Relaxed structures: Pm-3m VRh3(110) on C2/m TaAs2(100)

4 cells of VRh3(110) on 3 of TaAs2(100), with [001] along [001]; the film is strained by +3.2% and −4.2% in the plane and +0.0% along its normal. The learned potential PET-MAD placed the film on the substrate, for up to three pairs of terminations. DFT then relaxed up to 6 Å on each side of the interface, with the rest of the substrate held and the rest of the film rigid, and the same atoms of each slab alone.

The interface (36 As, 60 Rh, 18 Ta and 20 V atoms), relaxed in r2SCAN+rVV10:
134
Lattice="0 7.7801 0 -10.2184 0 0 0 0 38.4" pbc="T T F"
As -10.214 5.865 7.239
As -6.808 5.865 7.239
As -3.402 5.865 7.239
As -8.511 2.579 7.524
As -5.105 2.579 7.524
As -1.698 2.579 7.524
Ta -8.512 7.695 7.828
Ta -5.106 7.695 7.828
Ta -1.7 7.695 7.828
Ta -10.216 3.839 9.15
Ta -6.81 3.839 9.15
Ta -3.404 3.839 9.15
As -10.215 1.185 9.354
As -6.809 1.185 9.354
As -3.403 1.185 9.354
As -8.512 5.897 9.745
As -5.106 5.897 9.745
As -1.7 5.897 9.745
As -8.512 3.361 11.22
As -5.106 3.361 11.22
As -1.7 3.361 11.22
As -10.215 0.305 11.658
As -6.809 0.305 11.658
As -3.403 0.305 11.658
Ta -10.216 5.419 11.769
Ta -6.81 5.419 11.769
Ta -3.404 5.419 11.769
Ta -8.53 1.511 13.278
Ta -5.076 1.531 13.277
Ta -1.705 1.544 13.276
As -5.108 6.635 13.427
As -1.693 6.64 13.434
As -8.515 6.605 13.472
As -6.809 3.577 13.722
As -3.388 3.607 13.774
As -0.014 3.586 13.765
As -6.789 1.042 15.254
As -3.363 1.125 15.379
As -0.054 1.097 15.354
Ta -8.481 3.095 15.73
As -5.137 5.789 15.721
Ta -5.146 3.132 15.764
As -8.478 5.748 15.797
As -1.694 5.8 15.764
Ta -1.703 3.176 15.879
Ta -3.43 6.934 17.349
Ta -10.2 6.909 17.404
Ta -6.756 6.921 17.427
As -8.458 1.122 17.477
As -5.153 1.222 17.605
As -3.652 4.16 17.687
As -6.859 3.683 17.789
As -9.899 3.738 17.863
Rh -1.823 2.982 18.561
As -1.746 0.626 18.704
Rh -6.913 1.615 19.272
Rh -1.94 5.661 19.273
Rh -9.738 1.665 19.366
Rh -7.051 5.447 19.384
Rh -9.583 5.566 19.385
Rh -4.548 5.662 19.352
Rh -3.899 1.543 19.599
V -8.33 3.55 20.671
Rh -5.713 3.541 20.736
V -3.243 3.79 20.677
V -3.248 7.265 20.728
V -8.322 7.442 20.661
Rh -5.775 7.499 20.733
Rh -0.665 7.454 20.731
Rh -0.614 3.641 20.824
Rh -7.107 1.653 21.949
Rh -2.012 1.668 21.931
Rh -9.66 1.614 22.023
Rh -7.056 5.51 22.025
Rh -4.505 5.536 22.028
Rh -1.936 5.532 22.037
Rh -4.569 1.618 22.119
Rh -9.606 5.553 22.051
V -5.795 3.533 23.288
V -0.702 3.541 23.304
Rh -8.345 3.587 23.336
Rh -3.237 3.593 23.348
Rh -8.336 7.481 23.331
V -5.785 7.503 23.302
V -0.683 7.51 23.3
Rh -3.226 7.479 23.372
Rh -9.621 1.642 24.664
Rh -7.067 1.642 24.664
Rh -4.512 1.642 24.664
Rh -1.957 1.642 24.664
Rh -9.621 5.532 24.664
Rh -7.067 5.532 24.664
Rh -4.512 5.532 24.664
Rh -1.957 5.532 24.664
V -8.344 3.587 25.996
Rh -5.789 3.587 25.996
V -3.235 3.587 25.996
Rh -0.68 3.587 25.996
V -8.344 7.477 25.996
Rh -5.789 7.477 25.996
V -3.235 7.477 25.996
Rh -0.68 7.477 25.996
Rh -9.624 1.642 27.32
Rh -7.065 1.642 27.32
Rh -4.514 1.642 27.32
Rh -1.956 1.642 27.32
Rh -9.624 5.532 27.32
Rh -7.065 5.532 27.32
Rh -4.514 5.532 27.32
Rh -1.956 5.532 27.32
Rh -8.345 3.587 28.633
V -5.79 3.587 28.648
Rh -3.236 3.587 28.633
V -0.681 3.587 28.648
Rh -8.345 7.477 28.633
V -5.79 7.477 28.648
Rh -3.236 7.477 28.633
V -0.681 7.477 28.648
Rh -9.619 1.642 30.038
Rh -7.073 1.639 30.039
Rh -4.51 1.642 30.038
Rh -1.964 1.639 30.039
Rh -9.619 5.532 30.038
Rh -7.073 5.529 30.039
Rh -4.51 5.532 30.038
Rh -1.964 5.529 30.039
V -8.342 3.587 31.051
V -3.233 3.587 31.051
V -8.342 7.478 31.051
V -3.233 7.478 31.051
Rh -5.791 3.585 31.186
Rh -0.682 3.585 31.186
Rh -5.791 7.475 31.186
Rh -0.682 7.475 31.186

The strained slab of Pm-3m VRh3(110) alone (60 Rh and 20 V atoms), relaxed in r2SCAN+rVV10:
80
Lattice="0 7.7801 0 -10.2184 0 0 0 0 25.6" pbc="T T F"
Rh -9.58 1.658 6.923
Rh -7.081 1.655 6.924
Rh -4.471 1.657 6.923
Rh -1.972 1.655 6.924
Rh -9.58 5.546 6.923
Rh -7.081 5.546 6.924
Rh -4.471 5.546 6.923
Rh -1.972 5.547 6.923
V -8.331 3.603 8.099
V -3.221 3.602 8.099
V -8.329 7.491 8.099
V -3.22 7.49 8.098
Rh -5.775 3.601 8.236
Rh -0.666 3.601 8.236
Rh -5.774 7.492 8.237
Rh -0.665 7.492 8.237
Rh -9.608 1.657 9.504
Rh -7.051 1.656 9.504
Rh -4.499 1.657 9.504
Rh -1.942 1.656 9.504
Rh -9.608 5.546 9.504
Rh -7.051 5.546 9.504
Rh -4.499 5.546 9.504
Rh -1.942 5.546 9.504
Rh -8.33 3.602 10.837
V -5.775 3.601 10.805
Rh -3.22 3.602 10.837
V -0.666 3.601 10.805
Rh -8.33 7.491 10.837
V -5.775 7.492 10.805
Rh -3.221 7.492 10.837
V -0.666 7.492 10.805
Rh -9.607 1.656 12.136
Rh -7.053 1.656 12.136
Rh -4.498 1.656 12.136
Rh -1.944 1.656 12.136
Rh -9.607 5.546 12.136
Rh -7.053 5.546 12.136
Rh -4.498 5.546 12.136
Rh -1.944 5.546 12.136
V -8.33 3.601 13.469
Rh -5.775 3.601 13.469
V -3.221 3.601 13.469
Rh -0.666 3.601 13.469
V -8.33 7.492 13.469
Rh -5.775 7.492 13.469
V -3.221 7.492 13.469
Rh -0.666 7.492 13.469
Rh -9.61 1.656 14.793
Rh -7.052 1.656 14.793
Rh -4.501 1.656 14.793
Rh -1.942 1.656 14.793
Rh -9.61 5.546 14.793
Rh -7.052 5.546 14.793
Rh -4.501 5.546 14.793
Rh -1.942 5.546 14.793
Rh -8.331 3.602 16.105
V -5.776 3.602 16.12
Rh -3.222 3.602 16.105
V -0.667 3.602 16.12
Rh -8.331 7.492 16.105
V -5.776 7.492 16.12
Rh -3.222 7.492 16.105
V -0.667 7.492 16.12
Rh -9.605 1.656 17.511
Rh -7.059 1.653 17.512
Rh -4.496 1.656 17.511
Rh -1.95 1.653 17.512
Rh -9.605 5.546 17.511
Rh -7.059 5.543 17.512
Rh -4.496 5.546 17.511
Rh -1.95 5.543 17.512
V -8.328 3.602 18.523
V -3.219 3.602 18.523
V -8.328 7.492 18.523
V -3.219 7.492 18.523
Rh -5.777 3.599 18.659
Rh -0.668 3.599 18.659
Rh -5.777 7.489 18.659
Rh -0.668 7.489 18.659

The interface (36 As, 60 Rh, 18 Ta and 20 V atoms), relaxed in r2SCAN+rVV10:
134
Lattice="0 7.7801 0 -10.2184 0 0 0 0 38.4" pbc="T T F"
As -10.214 5.865 7.24
As -6.808 5.865 7.24
As -3.402 5.865 7.24
As -8.511 2.579 7.525
As -5.105 2.579 7.525
As -1.698 2.579 7.525
Ta -8.512 7.695 7.829
Ta -5.106 7.695 7.829
Ta -1.7 7.695 7.829
Ta -10.216 3.839 9.151
Ta -6.81 3.839 9.151
Ta -3.404 3.839 9.151
As -10.215 1.185 9.355
As -6.809 1.185 9.355
As -3.403 1.185 9.355
As -8.512 5.897 9.746
As -5.106 5.897 9.746
As -1.7 5.897 9.746
As -8.512 3.361 11.221
As -5.106 3.361 11.221
As -1.7 3.361 11.221
As -10.215 0.305 11.659
As -6.809 0.305 11.659
As -3.403 0.305 11.659
Ta -10.216 5.419 11.77
Ta -6.81 5.419 11.77
Ta -3.404 5.419 11.77
Ta -8.533 1.516 13.273
Ta -5.087 1.516 13.273
Ta -1.701 1.542 13.274
As -1.701 6.639 13.423
As -8.508 6.614 13.458
As -5.112 6.614 13.457
As -6.81 3.576 13.729
As -3.393 3.595 13.765
As -0.01 3.595 13.765
As -6.811 1.031 15.259
As -3.36 1.083 15.365
As -0.043 1.083 15.365
Ta -8.486 3.099 15.746
Ta -5.136 3.099 15.746
As -1.702 5.8 15.744
As -8.463 5.767 15.772
As -5.16 5.768 15.771
Ta -1.702 3.17 15.858
Ta -10.216 6.909 17.386
Ta -3.408 6.91 17.385
Ta -6.811 6.994 17.458
As -8.528 1.198 17.594
As -5.096 1.199 17.595
As -10.049 4.137 17.594
As -3.573 4.14 17.594
As -6.811 3.674 17.779
As -1.703 0.636 18.6
Rh -1.704 2.982 18.634
Rh -6.813 1.663 19.297
Rh -6.815 5.452 19.37
Rh -1.705 5.535 19.381
V -9.283 5.49 19.482
V -4.347 5.49 19.481
V -9.764 1.752 19.589
V -3.86 1.751 19.589
Rh -3.01 7.455 20.536
Rh -0.401 7.455 20.538
Rh -8.085 3.534 20.719
Rh -5.544 3.536 20.72
Rh -8.07 7.478 20.666
Rh -5.56 7.477 20.667
Rh -2.979 3.66 20.801
Rh -0.432 3.66 20.803
Rh -9.373 1.623 22.035
Rh -4.257 1.623 22.035
V -6.815 1.655 22.009
V -6.814 5.59 21.994
V -1.706 1.679 22.129
Rh -9.357 5.559 22.065
Rh -4.272 5.559 22.065
V -1.705 5.63 22.082
Rh -2.977 7.492 23.336
Rh -0.434 7.492 23.336
Rh -8.095 3.579 23.367
Rh -5.534 3.579 23.367
Rh -2.978 3.609 23.381
Rh -0.432 3.609 23.381
Rh -8.097 7.501 23.36
Rh -5.532 7.501 23.36
V -9.369 1.663 24.69
Rh -6.814 1.663 24.69
V -4.26 1.663 24.69
Rh -1.705 1.663 24.69
V -9.369 5.553 24.69
Rh -6.814 5.553 24.69
V -4.26 5.553 24.69
Rh -1.705 5.553 24.69
Rh -8.092 3.608 26.022
Rh -5.537 3.608 26.022
Rh -2.983 3.608 26.022
Rh -0.428 3.608 26.022
Rh -8.092 7.498 26.022
Rh -5.537 7.498 26.022
Rh -2.983 7.498 26.022
Rh -0.428 7.498 26.022
Rh -9.37 1.663 27.316
Rh -4.261 1.663 27.316
Rh -9.37 5.553 27.316
Rh -4.261 5.553 27.316
V -6.813 1.663 27.371
V -1.704 1.663 27.371
V -6.813 5.553 27.371
V -1.704 5.553 27.371
Rh -8.091 3.608 28.645
Rh -5.535 3.606 28.646
Rh -2.982 3.608 28.645
Rh -0.426 3.606 28.646
Rh -8.091 7.498 28.645
Rh -5.535 7.496 28.646
Rh -2.982 7.498 28.645
Rh -0.426 7.496 28.646
Rh -6.814 1.662 29.92
Rh -1.705 1.662 29.92
Rh -6.814 5.552 29.92
Rh -1.705 5.552 29.92
V -9.37 1.665 30.076
V -4.261 1.665 30.076
V -9.37 5.555 30.076
V -4.261 5.555 30.076
Rh -8.112 3.604 31.217
Rh -5.508 3.609 31.216
Rh -3.002 3.604 31.217
Rh -0.399 3.609 31.216
Rh -8.112 7.494 31.217
Rh -5.508 7.499 31.216
Rh -3.002 7.494 31.217
Rh -0.399 7.499 31.216

The strained slab of Pm-3m VRh3(110) alone (60 Rh and 20 V atoms), relaxed in r2SCAN+rVV10:
80
Lattice="0 7.7801 0 -10.2184 0 0 0 0 25.6" pbc="T T F"
Rh -6.817 1.652 6.931
Rh -1.708 1.652 6.931
Rh -6.817 5.542 6.931
Rh -1.708 5.542 6.931
V -9.37 1.653 7.083
V -4.261 1.653 7.083
V -9.37 5.543 7.083
V -4.261 5.543 7.083
Rh -8.102 3.597 8.051
Rh -5.533 3.597 8.053
Rh -2.993 3.597 8.051
Rh -0.424 3.597 8.053
Rh -8.102 7.487 8.051
Rh -5.533 7.487 8.053
Rh -2.993 7.487 8.051
Rh -0.424 7.487 8.053
Rh -9.372 1.652 9.464
V -6.816 1.654 9.472
Rh -4.263 1.652 9.464
V -1.707 1.654 9.472
Rh -9.372 5.542 9.464
V -6.816 5.544 9.472
Rh -4.263 5.542 9.464
V -1.707 5.544 9.472
Rh -8.095 3.597 10.799
Rh -5.538 3.597 10.799
Rh -2.986 3.597 10.799
Rh -0.429 3.597 10.799
Rh -8.095 7.488 10.799
Rh -5.538 7.487 10.799
Rh -2.986 7.488 10.799
Rh -0.429 7.487 10.799
V -9.371 1.653 12.132
Rh -6.816 1.653 12.132
V -4.262 1.653 12.132
Rh -1.707 1.653 12.132
V -9.371 5.543 12.132
Rh -6.816 5.543 12.132
V -4.262 5.543 12.132
Rh -1.707 5.543 12.132
Rh -8.094 3.598 13.464
Rh -5.539 3.598 13.464
Rh -2.985 3.598 13.464
Rh -0.43 3.598 13.464
Rh -8.094 7.488 13.464
Rh -5.539 7.488 13.464
Rh -2.985 7.488 13.464
Rh -0.43 7.488 13.464
Rh -9.372 1.653 14.758
V -6.815 1.653 14.813
Rh -4.263 1.653 14.758
V -1.706 1.653 14.813
Rh -9.372 5.543 14.758
V -6.815 5.543 14.813
Rh -4.263 5.543 14.758
V -1.706 5.543 14.813
Rh -8.093 3.598 16.087
Rh -5.537 3.596 16.088
Rh -2.984 3.598 16.087
Rh -0.428 3.596 16.088
Rh -8.093 7.488 16.087
Rh -5.537 7.486 16.088
Rh -2.984 7.488 16.087
Rh -0.428 7.486 16.088
Rh -6.816 1.652 17.362
Rh -1.707 1.652 17.362
Rh -6.816 5.542 17.362
Rh -1.707 5.542 17.362
V -9.372 1.655 17.518
V -4.263 1.655 17.518
V -9.372 5.545 17.518
V -4.263 5.545 17.518
Rh -8.114 3.594 18.659
Rh -5.51 3.599 18.658
Rh -3.004 3.594 18.659
Rh -0.401 3.599 18.658
Rh -8.114 7.484 18.659
Rh -5.51 7.489 18.658
Rh -3.004 7.484 18.659
Rh -0.401 7.489 18.658

The interface (36 As, 60 Rh, 18 Ta and 20 V atoms), relaxed in r2SCAN+rVV10:
134
Lattice="0 7.7801 0 -10.2184 0 0 0 0 38.4" pbc="T T F"
As -10.214 5.865 6.956
As -6.808 5.865 6.956
As -3.402 5.865 6.956
As -8.511 2.579 7.241
As -5.105 2.579 7.241
As -1.698 2.579 7.241
Ta -8.512 7.695 7.545
Ta -5.106 7.695 7.545
Ta -1.7 7.695 7.545
Ta -10.216 3.839 8.867
Ta -6.81 3.839 8.867
Ta -3.404 3.839 8.867
As -10.215 1.185 9.071
As -6.809 1.185 9.071
As -3.403 1.185 9.071
As -8.512 5.897 9.462
As -5.106 5.897 9.462
As -1.7 5.897 9.462
As -8.512 3.361 10.937
As -5.106 3.361 10.937
As -1.7 3.361 10.937
As -10.215 0.305 11.375
As -6.809 0.305 11.375
As -3.403 0.305 11.375
Ta -10.216 5.419 11.486
Ta -6.81 5.419 11.486
Ta -3.404 5.419 11.486
Ta -8.51 1.549 13.002
Ta -5.105 1.539 13.007
Ta -1.71 1.55 12.995
As -8.504 6.638 13.117
As -5.115 6.629 13.129
As -1.7 6.638 13.105
As -10.207 3.597 13.523
As -6.815 3.582 13.508
As -3.42 3.595 13.534
As -3.407 1.046 15.036
As -6.81 1.078 15.02
As -0.007 1.054 14.985
As -1.641 5.698 15.329
As -8.393 5.739 15.377
As -5.206 5.742 15.398
Ta -1.707 3.09 15.547
Ta -8.524 3.098 15.612
Ta -5.134 3.075 15.628
Ta -3.39 6.785 16.918
Ta -10.095 6.883 16.863
Ta -6.849 7.181 17.037
As -1.621 0.828 17.374
As -3.484 4.14 17.377
As -8.764 1.19 17.497
As -4.9 1.165 17.618
As -10.187 4.207 17.63
As -6.777 4.624 17.657
Rh -6.852 2.312 18.408
Rh -1.793 2.783 18.543
Rh -1.477 6.21 18.718
Rh -5.101 6.247 18.768
Rh -3.308 0.441 19.44
Rh -8.428 4.319 19.602
Rh -8.377 0.384 19.736
V -0.721 0.503 19.937
Rh -3.323 4.442 19.915
V -5.848 0.507 20.003
V -5.79 4.241 20.022
V -0.695 4.294 20.115
Rh -7.101 6.235 21.025
Rh -9.668 2.373 21.091
Rh -7.147 2.406 21.106
Rh -4.554 2.351 21.082
Rh -2.036 2.377 21.115
Rh -9.66 6.317 21.08
Rh -2.031 6.377 21.204
Rh -4.532 6.365 21.261
V -8.404 4.365 22.441
V -8.417 0.448 22.507
V -3.3 0.437 22.531
Rh -5.887 0.469 22.494
Rh -0.731 0.478 22.479
Rh -5.857 4.332 22.5
V -3.305 4.384 22.528
Rh -0.746 4.357 22.526
Rh -9.684 2.403 23.799
Rh -7.14 2.417 23.803
Rh -4.578 2.398 23.805
Rh -2.023 2.407 23.809
Rh -9.686 6.3 23.796
Rh -7.147 6.28 23.758
Rh -4.592 6.297 23.849
Rh -2.03 6.301 23.817
Rh -8.413 0.462 25.137
V -5.858 0.462 25.137
Rh -3.304 0.462 25.137
V -0.749 0.462 25.137
Rh -8.413 4.352 25.137
V -5.858 4.352 25.137
Rh -3.304 4.352 25.137
V -0.749 4.352 25.137
Rh -7.134 2.406 26.436
Rh -2.025 2.406 26.436
Rh -7.134 6.297 26.436
Rh -2.025 6.297 26.436
Rh -9.685 2.407 26.465
Rh -4.576 2.407 26.465
Rh -9.685 6.297 26.465
Rh -4.576 6.297 26.465
Rh -5.862 0.462 27.729
Rh -0.753 0.462 27.729
Rh -5.862 4.352 27.729
Rh -0.753 4.352 27.729
V -8.423 0.464 27.856
V -3.314 0.464 27.856
V -8.423 4.354 27.856
V -3.314 4.354 27.856
Rh -7.177 2.404 29.053
Rh -2.067 2.404 29.053
Rh -7.177 6.294 29.053
Rh -2.067 6.294 29.053
Rh -9.703 2.405 29.174
Rh -4.593 2.405 29.174
Rh -9.703 6.295 29.174
Rh -4.593 6.295 29.174
V -5.839 0.467 30.245
V -0.73 0.467 30.245
V -5.839 4.357 30.245
V -0.73 4.357 30.245
Rh -8.365 0.459 30.42
Rh -3.256 0.459 30.42
Rh -8.365 4.349 30.42
Rh -3.256 4.349 30.42
Rh -6.278 2.415 31.497
Rh -1.169 2.415 31.497
Rh -6.278 6.305 31.497
Rh -1.169 6.305 31.497

The strained slab of Pm-3m VRh3(110) alone (60 Rh and 20 V atoms), relaxed in r2SCAN+rVV10:
80
Lattice="0 7.7801 0 -10.2184 0 0 0 0 25.92" pbc="T T F"
Rh -6.788 2.412 6.546
Rh -10.071 2.411 6.557
Rh -5.486 6.303 6.675
Rh -1.102 6.303 6.672
Rh -3.322 0.37 7.707
Rh -8.432 0.486 7.723
Rh -8.432 4.336 7.723
Rh -3.322 4.452 7.707
V -5.872 0.583 7.82
V -0.758 0.577 7.825
V -5.872 4.239 7.82
V -0.758 4.244 7.825
Rh -4.587 2.411 8.925
Rh -2.046 2.411 8.909
Rh -7.139 6.301 8.939
Rh -9.707 6.301 8.968
Rh -9.691 2.411 9.102
Rh -7.162 2.41 9.087
Rh -4.581 6.301 9.1
Rh -2.051 6.3 9.083
V -8.428 0.42 10.315
V -3.318 0.396 10.309
V -8.428 4.403 10.315
V -3.318 4.426 10.309
Rh -5.872 0.469 10.369
Rh -0.766 0.469 10.372
Rh -5.872 4.353 10.369
Rh -0.766 4.353 10.372
Rh -9.706 2.41 11.711
Rh -7.149 2.411 11.694
Rh -4.593 2.411 11.68
Rh -2.046 2.411 11.661
Rh -9.7 6.301 11.67
Rh -7.152 6.301 11.654
Rh -4.597 6.301 11.7
Rh -2.038 6.301 11.687
Rh -8.429 0.466 13.002
V -5.874 0.466 13.002
Rh -3.32 0.466 13.002
V -0.765 0.466 13.002
Rh -8.429 4.356 13.002
V -5.874 4.356 13.002
Rh -3.32 4.356 13.002
V -0.765 4.356 13.002
Rh -9.701 2.41 14.33
Rh -7.15 2.41 14.301
Rh -4.591 2.41 14.33
Rh -2.041 2.41 14.301
Rh -9.701 6.3 14.33
Rh -7.15 6.3 14.301
Rh -4.591 6.3 14.33
Rh -2.041 6.3 14.301
Rh -5.878 0.465 15.594
Rh -0.769 0.465 15.594
Rh -5.878 4.355 15.594
Rh -0.769 4.355 15.594
V -8.439 0.468 15.721
V -3.33 0.468 15.721
V -8.439 4.358 15.721
V -3.33 4.358 15.721
Rh -7.192 2.407 16.918
Rh -2.083 2.407 16.918
Rh -7.192 6.297 16.918
Rh -2.083 6.297 16.918
Rh -9.718 2.409 17.039
Rh -4.609 2.409 17.039
Rh -9.718 6.299 17.039
Rh -4.609 6.299 17.039
V -5.855 0.47 18.11
V -0.746 0.47 18.11
V -5.855 4.361 18.11
V -0.746 4.361 18.11
Rh -8.38 0.463 18.285
Rh -3.271 0.463 18.285
Rh -8.38 4.353 18.285
Rh -3.271 4.353 18.285
Rh -6.294 2.418 19.362
Rh -1.185 2.418 19.362
Rh -6.294 6.308 19.362
Rh -1.185 6.308 19.362
